Relaxed structures from a DFT study of Cu(P(CH3)3)(acac) adsorbed on Cu(111)

They can include metastable forms and reference structures, such as a clean host or a free molecule. Learned potentials proposed many of the starting structures, and made any amorphous part.

A slab (C8Cu101H16O2P), relaxed in rev-vdW-DF2 with the first 50 atoms held:
128
Lattice="12.7551 0 0 -6.3776 11.0463 0 0 0 25" pbc="T T F"
Cu 1.275 0.736 6
Cu 3.826 0.736 6
Cu 6.378 0.736 6
Cu 8.929 0.736 6
Cu 11.48 0.736 6
Cu 0 2.946 6
Cu 2.551 2.946 6
Cu 5.102 2.946 6
Cu 7.653 2.946 6
Cu 10.204 2.946 6
Cu -1.276 5.155 6
Cu 1.275 5.155 6
Cu 3.826 5.155 6
Cu 6.378 5.155 6
Cu 8.929 5.155 6
Cu -2.551 7.364 6
Cu 0 7.364 6
Cu 2.551 7.364 6
Cu 5.102 7.364 6
Cu 7.653 7.364 6
Cu -3.827 9.573 6
Cu -1.276 9.573 6
Cu 1.275 9.573 6
Cu 3.826 9.573 6
Cu 6.378 9.573 6
Cu 0 0 8.083
Cu 2.551 0 8.083
Cu 5.102 0 8.083
Cu 7.653 0 8.083
Cu 10.204 0 8.083
Cu -1.276 2.209 8.083
Cu 1.276 2.209 8.083
Cu 3.826 2.209 8.083
Cu 6.378 2.209 8.083
Cu 8.929 2.209 8.083
Cu -2.551 4.418 8.083
Cu 0 4.418 8.083
Cu 2.551 4.418 8.083
Cu 5.102 4.418 8.083
Cu 7.653 4.418 8.083
Cu -3.827 6.628 8.083
Cu -1.276 6.628 8.083
Cu 1.275 6.628 8.083
Cu 3.826 6.628 8.083
Cu 6.378 6.628 8.083
Cu -5.102 8.837 8.083
Cu -2.551 8.837 8.083
Cu 0 8.837 8.083
Cu 2.551 8.837 8.083
Cu 5.102 8.837 8.083
Cu 0.008 1.482 10.134
Cu 5.096 1.476 10.147
Cu -1.273 3.684 10.143
Cu 6.365 3.679 10.146
Cu 8.912 3.689 10.138
Cu -2.553 5.894 10.149
Cu 0 5.895 10.149
Cu 2.549 5.891 10.147
Cu 5.094 5.889 10.149
Cu 7.644 5.888 10.145
Cu -3.829 8.101 10.147
Cu -1.276 8.103 10.15
Cu 1.277 8.104 10.142
Cu 6.377 8.1 10.15
Cu -5.102 10.316 10.15
Cu -2.552 10.315 10.146
Cu -0.001 10.316 10.144
Cu 5.101 10.303 10.145
Cu 2.535 1.467 10.173
Cu 7.665 1.462 10.19
Cu 10.175 1.476 10.151
Cu 1.275 3.685 10.153
Cu 3.818 3.679 10.155
Cu 3.824 8.113 10.164
Cu 2.567 10.334 10.212
Cu 11.461 0.773 12.112
Cu 3.806 0.738 12.217
Cu 6.346 0.738 12.209
Cu 2.536 2.941 12.226
Cu 5.086 2.945 12.22
Cu -0.007 2.958 12.213
Cu 7.628 2.971 12.203
Cu 10.187 2.987 12.16
Cu -1.277 5.168 12.212
Cu 1.271 5.16 12.218
Cu 3.814 5.151 12.219
Cu 6.367 5.153 12.217
Cu 8.921 5.168 12.212
Cu 5.107 7.34 12.211
Cu -2.55 7.367 12.22
Cu -0.004 7.366 12.213
Cu 2.546 7.362 12.202
Cu 7.66 7.35 12.201
Cu 6.408 9.543 12.21
Cu -3.815 9.569 12.196
Cu -1.282 9.575 12.216
Cu 1.257 9.569 12.18
Cu 1.235 0.723 12.289
Cu 3.876 9.562 12.265
Cu 8.908 0.769 12.413
Cu 5.873 10.871 14.2
C 9.112 0.766 14.708
O 4.062 9.815 14.757
H 8.098 1.108 14.935
H 7.946 7.839 14.905
H -3.202 10.257 14.881
C 2.948 10.403 14.908
O 11.383 1.497 15.012
C 10.142 1.724 15.034
H 8.709 3.361 15.149
H 1.895 8.532 15.087
H 0.82 9.977 15.083
H 10.439 3.843 15.255
C 1.79 9.576 15.413
C 9.7 3.08 15.535
P -5.475 10.031 15.702
H 2.674 0.643 15.809
H 6.405 7.772 15.794
C 7.414 8.209 15.795
C -3.735 10.59 15.785
H 1.808 9.596 16.517
H 9.644 3.044 16.636
H 7.956 7.897 16.701
H -3.233 10.184 16.677
H 0.196 0.52 17.446
C 6.631 10.473 17.362
H 5.614 10.067 17.462
H -5.488 10.071 18.165

A slab (C8Cu101H16O2P), relaxed in rev-vdW-DF2 with the first 50 atoms held:
128
Lattice="12.7551 0 0 -6.3776 11.0463 0 0 0 25" pbc="T T F"
Cu 1.275 0.736 6
Cu 3.826 0.736 6
Cu 6.378 0.736 6
Cu 8.929 0.736 6
Cu 11.48 0.736 6
Cu 0 2.946 6
Cu 2.551 2.946 6
Cu 5.102 2.946 6
Cu 7.653 2.946 6
Cu 10.204 2.946 6
Cu -1.276 5.155 6
Cu 1.275 5.155 6
Cu 3.826 5.155 6
Cu 6.378 5.155 6
Cu 8.929 5.155 6
Cu -2.551 7.364 6
Cu 0 7.364 6
Cu 2.551 7.364 6
Cu 5.102 7.364 6
Cu 7.653 7.364 6
Cu -3.827 9.573 6
Cu -1.276 9.573 6
Cu 1.275 9.573 6
Cu 3.826 9.573 6
Cu 6.378 9.573 6
Cu 0 0 8.083
Cu 2.551 0 8.083
Cu 5.102 0 8.083
Cu 7.653 0 8.083
Cu 10.204 0 8.083
Cu -1.276 2.209 8.083
Cu 1.276 2.209 8.083
Cu 3.826 2.209 8.083
Cu 6.378 2.209 8.083
Cu 8.929 2.209 8.083
Cu -2.551 4.418 8.083
Cu 0 4.418 8.083
Cu 2.551 4.418 8.083
Cu 5.102 4.418 8.083
Cu 7.653 4.418 8.083
Cu -3.827 6.628 8.083
Cu -1.276 6.628 8.083
Cu 1.275 6.628 8.083
Cu 3.826 6.628 8.083
Cu 6.378 6.628 8.083
Cu -5.102 8.837 8.083
Cu -2.551 8.837 8.083
Cu 0 8.837 8.083
Cu 2.551 8.837 8.083
Cu 5.102 8.837 8.083
Cu 2.546 1.475 10.145
Cu 10.201 1.479 10.149
Cu 1.274 3.686 10.143
Cu 3.822 3.683 10.139
Cu -2.555 5.89 10.148
Cu 0.002 5.892 10.142
Cu 2.55 5.892 10.147
Cu 5.1 5.893 10.15
Cu -1.276 8.099 10.142
Cu 1.273 8.097 10.138
Cu 3.825 8.101 10.149
Cu -2.556 10.308 10.147
Cu 2.551 10.315 10.145
Cu -0.007 1.474 10.153
Cu 5.117 1.458 10.183
Cu 7.628 1.463 10.194
Cu -1.282 3.682 10.15
Cu 6.385 3.68 10.154
Cu 8.928 3.679 10.15
Cu 7.653 5.891 10.152
Cu -3.831 8.1 10.15
Cu 6.375 8.103 10.154
Cu -5.106 10.31 10.152
Cu -0.007 10.331 10.178
Cu 5.098 10.317 10.157
Cu 1.262 0.739 12.22
Cu 3.792 0.732 12.196
Cu 8.936 0.726 12.198
Cu 11.472 0.747 12.233
Cu 2.545 2.95 12.208
Cu 0.012 2.956 12.197
Cu 5.084 2.96 12.174
Cu 7.658 2.963 12.224
Cu 10.232 2.973 12.237
Cu -1.266 5.173 12.195
Cu 1.275 5.161 12.216
Cu 3.819 5.16 12.214
Cu 6.37 5.165 12.21
Cu 8.927 5.162 12.215
Cu -2.56 7.362 12.215
Cu -0.006 7.363 12.208
Cu 2.548 7.36 12.212
Cu 5.097 7.365 12.22
Cu 7.647 7.367 12.219
Cu -1.304 9.549 12.195
Cu -3.842 9.571 12.219
Cu 1.275 9.55 12.169
Cu 3.827 9.566 12.209
Cu 6.369 9.578 12.221
Cu 6.345 0.71 12.422
Cu 9.069 2.21 14.23
C 6.302 0.616 14.695
H -0.039 3.274 14.83
H 5.373 0.061 14.855
H -1.941 5.486 14.863
O 8.665 0.352 15.029
C 6.216 2.022 15.017
O 7.193 2.821 14.999
C 1.118 10.921 15.033
H 4.04 1.97 15.111
H 0.063 9.019 15.079
H 4.774 3.61 15.2
H 1.848 8.912 15.277
C 4.886 2.558 15.494
C 0.951 9.499 15.514
H -0.373 1.773 15.726
C -0.528 2.861 15.727
P 10.435 3.223 15.665
C -2.393 5.048 15.768
H 9.31 5.365 15.808
H 4.87 2.507 16.596
H -0.07 3.302 16.626
H 0.829 9.513 16.611
H -1.858 5.415 16.658
C 9.862 2.705 17.331
H 9.939 1.612 17.41
H 8.804 2.984 17.44
H 10.455 3.179 18.127

A slab (C8Cu101H16O2P), relaxed in rev-vdW-DF2 with the first 50 atoms held:
128
Lattice="12.7551 0 0 -6.3776 11.0463 0 0 0 25" pbc="T T F"
Cu 1.275 0.736 6
Cu 3.826 0.736 6
Cu 6.378 0.736 6
Cu 8.929 0.736 6
Cu 11.48 0.736 6
Cu 0 2.946 6
Cu 2.551 2.946 6
Cu 5.102 2.946 6
Cu 7.653 2.946 6
Cu 10.204 2.946 6
Cu -1.276 5.155 6
Cu 1.275 5.155 6
Cu 3.826 5.155 6
Cu 6.378 5.155 6
Cu 8.929 5.155 6
Cu -2.551 7.364 6
Cu 0 7.364 6
Cu 2.551 7.364 6
Cu 5.102 7.364 6
Cu 7.653 7.364 6
Cu -3.827 9.573 6
Cu -1.276 9.573 6
Cu 1.275 9.573 6
Cu 3.826 9.573 6
Cu 6.378 9.573 6
Cu 0 0 8.083
Cu 2.551 0 8.083
Cu 5.102 0 8.083
Cu 7.653 0 8.083
Cu 10.204 0 8.083
Cu -1.276 2.209 8.083
Cu 1.276 2.209 8.083
Cu 3.826 2.209 8.083
Cu 6.378 2.209 8.083
Cu 8.929 2.209 8.083
Cu -2.551 4.418 8.083
Cu 0 4.418 8.083
Cu 2.551 4.418 8.083
Cu 5.102 4.418 8.083
Cu 7.653 4.418 8.083
Cu -3.827 6.628 8.083
Cu -1.276 6.628 8.083
Cu 1.275 6.628 8.083
Cu 3.826 6.628 8.083
Cu 6.378 6.628 8.083
Cu -5.102 8.837 8.083
Cu -2.551 8.837 8.083
Cu 0 8.837 8.083
Cu 2.551 8.837 8.083
Cu 5.102 8.837 8.083
Cu -0.007 1.472 10.149
Cu 1.271 3.679 10.146
Cu 3.826 3.683 10.149
Cu 6.375 3.683 10.15
Cu 2.552 5.895 10.138
Cu 5.101 5.891 10.148
Cu 7.649 5.894 10.139
Cu -3.831 8.103 10.144
Cu -1.277 8.105 10.147
Cu 1.276 8.101 10.142
Cu 3.827 8.098 10.142
Cu 6.373 8.099 10.143
Cu 2.55 10.314 10.149
Cu 5.099 10.315 10.15
Cu 2.544 1.473 10.156
Cu 5.099 1.474 10.154
Cu 7.654 1.473 10.153
Cu 10.207 1.474 10.151
Cu -1.28 3.708 10.194
Cu 8.934 3.677 10.153
Cu -2.531 5.886 10.182
Cu -0.022 5.886 10.179
Cu -5.106 10.315 10.152
Cu -2.553 10.313 10.152
Cu -0.001 10.313 10.15
Cu 1.265 0.738 12.228
Cu 3.819 0.741 12.221
Cu 6.373 0.74 12.219
Cu 8.923 0.733 12.219
Cu 11.472 0.697 12.236
Cu 0.012 2.942 12.2
Cu 2.557 2.949 12.209
Cu 5.098 2.949 12.22
Cu 7.641 2.946 12.209
Cu 10.192 2.931 12.224
Cu 1.293 5.166 12.17
Cu 3.828 5.159 12.212
Cu 6.369 5.158 12.213
Cu 8.906 5.163 12.174
Cu -2.564 7.396 12.196
Cu 0.006 7.399 12.195
Cu 2.548 7.369 12.207
Cu 5.097 7.362 12.217
Cu 7.646 7.367 12.209
Cu -3.835 9.583 12.218
Cu -1.28 9.587 12.219
Cu 1.273 9.581 12.216
Cu 3.817 9.556 12.195
Cu 6.375 9.557 12.196
Cu -1.273 5.195 12.422
Cu 11.543 2.079 14.234
C -1.242 5.272 14.695
H 6.565 9.625 14.835
H 3.659 9.678 14.845
H -1.243 6.355 14.856
O 0.196 3.38 15.029
O 10.078 3.376 14.997
C -2.492 4.624 15.017
C 0.007 4.628 15.032
H -3.564 6.518 15.116
H 1.096 6.511 15.076
H 8.16 5.045 15.201
H 2.107 5.036 15.269
C 1.143 5.502 15.51
C 9.121 5.489 15.496
P 11.524 0.371 15.661
C 3.695 10.307 15.749
C 6.566 10.266 15.732
H -5.251 10.841 15.734
H 2.776 10.909 15.78
H 9.155 5.526 16.599
H 1.071 5.599 16.607
H 6.515 9.633 16.631
H 3.748 9.661 16.64
C 11.546 1.135 17.331
H -0.31 1.761 17.422
H 10.665 1.784 17.435
H 11.542 0.372 18.124

A slab (C8Cu101H16O2P), relaxed in rev-vdW-DF2 with the first 50 atoms held:
128
Lattice="12.7551 0 0 -6.3776 11.0463 0 0 0 25" pbc="T T F"
Cu 1.275 0.736 6
Cu 3.826 0.736 6
Cu 6.378 0.736 6
Cu 8.929 0.736 6
Cu 11.48 0.736 6
Cu 0 2.946 6
Cu 2.551 2.946 6
Cu 5.102 2.946 6
Cu 7.653 2.946 6
Cu 10.204 2.946 6
Cu -1.276 5.155 6
Cu 1.275 5.155 6
Cu 3.826 5.155 6
Cu 6.378 5.155 6
Cu 8.929 5.155 6
Cu -2.551 7.364 6
Cu 0 7.364 6
Cu 2.551 7.364 6
Cu 5.102 7.364 6
Cu 7.653 7.364 6
Cu -3.827 9.573 6
Cu -1.276 9.573 6
Cu 1.275 9.573 6
Cu 3.826 9.573 6
Cu 6.378 9.573 6
Cu 0 0 8.083
Cu 2.551 0 8.083
Cu 5.102 0 8.083
Cu 7.653 0 8.083
Cu 10.204 0 8.083
Cu -1.276 2.209 8.083
Cu 1.276 2.209 8.083
Cu 3.826 2.209 8.083
Cu 6.378 2.209 8.083
Cu 8.929 2.209 8.083
Cu -2.551 4.418 8.083
Cu 0 4.418 8.083
Cu 2.551 4.418 8.083
Cu 5.102 4.418 8.083
Cu 7.653 4.418 8.083
Cu -3.827 6.628 8.083
Cu -1.276 6.628 8.083
Cu 1.275 6.628 8.083
Cu 3.826 6.628 8.083
Cu 6.378 6.628 8.083
Cu -5.102 8.837 8.083
Cu -2.551 8.837 8.083
Cu 0 8.837 8.083
Cu 2.551 8.837 8.083
Cu 5.102 8.837 8.083
Cu -0.007 1.476 10.147
Cu 7.66 1.482 10.134
Cu 1.263 3.679 10.146
Cu 3.81 3.689 10.139
Cu 6.38 3.684 10.143
Cu -2.553 5.891 10.147
Cu -0.008 5.889 10.148
Cu 2.542 5.888 10.144
Cu 5.1 5.894 10.149
Cu 7.654 5.895 10.148
Cu -3.825 8.104 10.142
Cu 1.275 8.1 10.149
Cu 3.825 8.101 10.147
Cu 6.377 8.103 10.149
Cu -5.103 10.316 10.144
Cu -0.002 10.302 10.147
Cu 2.551 10.316 10.149
Cu 5.101 10.315 10.146
Cu 2.563 1.462 10.189
Cu 5.074 1.476 10.152
Cu 10.188 1.467 10.173
Cu -1.284 3.679 10.155
Cu 8.928 3.685 10.153
Cu -1.278 8.113 10.165
Cu -2.534 10.333 10.213
Cu 6.36 0.774 12.114
Cu 1.243 0.738 12.208
Cu 11.458 0.738 12.218
Cu -0.016 2.944 12.22
Cu 10.188 2.94 12.226
Cu 2.526 2.971 12.203
Cu 5.085 2.987 12.161
Cu 7.646 2.958 12.213
Cu -1.288 5.15 12.219
Cu 1.264 5.152 12.217
Cu 3.819 5.167 12.212
Cu 6.376 5.167 12.212
Cu 8.924 5.159 12.218
Cu 0.006 7.339 12.21
Cu 2.558 7.349 12.2
Cu -2.556 7.362 12.202
Cu 5.103 7.366 12.221
Cu 7.649 7.365 12.213
Cu 1.307 9.54 12.209
Cu -3.846 9.568 12.178
Cu 3.838 9.568 12.196
Cu 6.371 9.575 12.215
Cu 8.887 0.722 12.289
Cu -1.226 9.562 12.271
Cu 3.804 0.77 12.412
Cu 0.757 10.852 14.199
C 3.998 0.764 14.708
O -1.073 9.798 14.741
H 2.988 1.115 14.935
H 2.633 7.71 14.913
H 4.404 10.007 14.869
C -2.18 10.397 14.9
O 6.276 1.473 15.018
C 5.037 1.711 15.038
H -3.254 8.537 15.071
H -4.313 9.994 15.085
H 3.62 3.36 15.152
H 5.354 3.826 15.264
C -3.345 9.58 15.405
C 4.607 3.07 15.54
P 2.123 9.948 15.701
H 10.385 0.433 15.785
H 1.093 7.757 15.805
C 2.13 8.121 15.803
C 3.898 10.385 15.772
H -3.32 9.591 16.509
H 4.547 3.033 16.641
H 2.652 7.776 16.709
H 4.374 9.951 16.665
H 7.905 0.491 17.438
C 1.515 10.441 17.361
H 0.475 10.102 17.471
H 2.129 10.006 18.163
